Relaxed point defects in CoFe3Al4 (I4/mmm)

Each is one defect in a periodic cell, named by the atoms that it adds and removes. Nearby atoms may have rearranged, and its site needn't be the most stable one. Unless it was free, the lattice is the bulk crystal's, which may come from another functional.

One Fe vacancy (Al32Co8Fe23, net moment 5.5 μB), relaxed in r2SCAN:
63
Lattice="5.5113 5.5113 -6.4538 5.5113 5.5113 6.4538 5.5113 -5.5113 6.4538" pbc="T T T"
Fe 5.511 2.756 -3.228
Co 8.291 2.756 -3.192
Al 6.883 4.147 -1.629
Al 9.633 6.896 -1.626
Al 9.654 1.39 -1.522
Al 9.654 4.121 -1.522
Fe 2.837 2.756 0
Fe 5.511 2.756 0
Fe 8.186 2.756 0
Fe 8.259 5.525 0
Al 9.654 1.39 1.522
Al 9.654 4.121 1.522
Al 1.39 -1.385 1.626
Al 4.136 -1.379 1.627
Al 6.887 -1.379 1.627
Al 9.633 -1.385 1.626
Al 4.14 1.364 1.629
Al 6.883 1.364 1.629
Al 6.883 4.147 1.629
Al 9.633 6.896 1.626
Fe 2.756 0 3.227
Fe 8.267 0 3.227
Fe 11.023 0.032 3.189
Fe 5.511 2.756 3.228
Co 8.291 2.756 3.192
Fe 11.023 2.756 3.176
Fe 8.267 5.511 3.227
Fe 11.023 5.479 3.189
Fe 5.511 -2.756 3.278
Co 8.243 -2.756 3.262
Fe 5.511 -0.032 3.265
Al 9.651 -1.364 4.824
Al 6.901 1.385 4.828
Al 9.647 1.379 4.827
Al 12.398 1.379 4.827
Al 6.901 4.126 4.828
Al 9.647 4.132 4.827
Al 12.398 4.132 4.827
Al 15.144 4.126 4.828
Al 9.651 6.876 4.824
Al 12.394 6.876 4.824
Al 6.88 -4.121 4.931
Al 6.88 -1.39 4.931
Fe 8.275 0.014 6.454
Co 11.023 0.004 6.454
Co 5.511 0.075 6.454
Fe 5.511 2.756 6.454
Fe 8.279 2.756 6.454
Fe 11.023 2.756 6.454
Fe 13.766 2.756 6.454
Co 5.511 5.436 6.454
Fe 8.275 5.497 6.454
Co 11.023 5.507 6.454
Fe 13.77 5.497 6.454
Al 6.88 -4.121 7.976
Al 6.88 -1.39 7.976
Al 9.651 -1.364 8.083
Al 6.901 1.385 8.079
Al 9.647 1.379 8.081
Al 12.398 1.379 8.081
Co 8.243 -2.756 9.646
Fe 8.267 0 9.681
Fe 11.023 0.032 9.719
